Relaxed crystal structures

Rh8Sn32H (P2), no spin, relaxed in r2SCAN:
{"group": "P2", "cell": {"a": 8.987, "b": 11.642, "c": 8.948, "beta": 90.3}, "sites": [["Rh", "1a", 0, 0.2526, 0], ["Rh", "1d", 0.5, 0.25, 0.5], ["Rh", "1c", 0.5, 0.2516, 0], ["Rh", "1b", 0, 0.2509, 0.5], ["Rh", "2e", 0.2505, 0.7521, 0.75], ["Rh", "2e", 0.2483, 0.7521, 0.2505], ["Sn", "2e", 0.2504, 0.1253, 0.071], ["Sn", "2e", 0.7511, 0.1239, 0.5708], ["Sn", "2e", 0.0689, 0.1235, 0.7514], ["Sn", "2e", 0.5716, 0.1234, 0.2505], ["Sn", "2e", 0.3222, 0.8805, 0.001], ["Sn", "2e", 0.8228, 0.8792, 0.5004], ["Sn", "2e", 0.0016, 0.8759, 0.8236], ["Sn", "2e", 0.4998, 0.879, 0.3226], ["Sn", "2e", -0.0002, 0.6257, 0.6774], ["Sn", "2e", 0.4981, 0.6219, 0.2035], ["Sn", "2e", 0.2113, 0.6235, -0.001], ["Sn", "2e", 0.6919, 0.6221, 0.4992], ["Sn", "2e", 0.9308, 0.3793, 0.7487], ["Sn", "2e", 0.4268, 0.3742, 0.25], ["Sn", "2e", 0.2498, 0.3759, 0.9275], ["Sn", "2e", 0.7492, 0.3748, 0.4285], ["H", "1a", 0, 0.5961, 0]]}

RhSn4 (Ccce), no spin, relaxed in r2SCAN:
{"group": "Ccce", "origin": 2, "cell": {"a": 6.309, "b": 11.713, "c": 6.291}, "sites": [["Rh", "4a", 0, 0.25, 0.25], ["Sn", "16i", 0.1821, 0.1223, 0.5695]]}

PtSn4 (P3121), relaxed in r2SCAN:
{"group": "P3_121", "cell": {"a": 6.912, "c": 8.801}, "sites": [["Pt", "3b", 0.3035, 0, "5/6"], ["Sn", "3a", 0.0997, 0, "1/3"], ["Sn", "3a", 0.631, 0, "1/3"], ["Sn", "6c", 0.2344, 0.4979, 0.4381]]}

Ir3Sn12H (P1), no spin, relaxed in r2SCAN:
{"group": "P1", "cell": {"a": 6.904, "b": 6.928, "c": 8.67, "alpha": 89.25, "beta": 90.59, "gamma": 120.78}, "sites": [["Ir", "1a", 0.311, 0, 0.8333], ["Ir", "1a", 0.0015, 0.308, 0.1634], ["Ir", "1a", 0.6882, 0.6861, 0.4999], ["Sn", "1a", 0.0841, -0.0183, 0.3336], ["Sn", "1a", 0.0055, 0.1024, 0.6636], ["Sn", "1a", 0.912, 0.9125, 0.0006], ["Sn", "1a", 0.636, -0.0026, 0.3322], ["Sn", "1a", 0.9701, 0.6402, 0.6951], ["Sn", "1a", 0.371, 0.3683, -0.0034], ["Sn", "1a", 0.2551, 0.4713, 0.4153], ["Sn", "1a", 0.5024, 0.7384, 0.7651], ["Sn", "1a", 0.2634, 0.7666, 0.1012], ["Sn", "1a", 0.4953, 0.2197, 0.5619], ["Sn", "1a", 0.7433, 0.499, 0.2314], ["Sn", "1a", 0.7625, 0.2513, 0.9005], ["H", "1a", 0.1238, 0.6046, 0.5286]]}

IrSn4 (P3121), no spin, relaxed in r2SCAN:
{"group": "P3_121", "cell": {"a": 6.849, "c": 8.617}, "sites": [["Ir", "3b", 0.3116, 0, "5/6"], ["Sn", "3a", 0.0843, 0, "1/3"], ["Sn", "3a", 0.6289, 0, "1/3"], ["Sn", "6c", 0.2341, 0.4951, 0.4345]]}

YSn4 (I4/m), relaxed in r2SCAN:
{"group": "I4/m", "cell": {"a": 7.827, "c": 4.243}, "sites": [["Y", "2a", 0, 0, 0], ["Sn", "8h", 0.1951, 0.3818, 0]]}

PdSn4 (P3121), relaxed in r2SCAN:
{"group": "P3_121", "cell": {"a": 6.902, "c": 8.884}, "sites": [["Pd", "3b", 0.3022, 0, "5/6"], ["Sn", "3a", 0.0917, 0, "1/3"], ["Sn", "3a", 0.6229, 0, "1/3"], ["Sn", "6c", 0.2397, 0.499, 0.4356]]}

NiSn4 (P3121), relaxed in r2SCAN:
{"group": "P3_121", "cell": {"a": 6.763, "c": 8.685}, "sites": [["Ni", "3b", 0.304, 0, "5/6"], ["Sn", "3a", 0.0874, 0, "1/3"], ["Sn", "3a", 0.6312, 0, "1/3"], ["Sn", "6c", 0.2468, 0.5043, 0.4268]]}
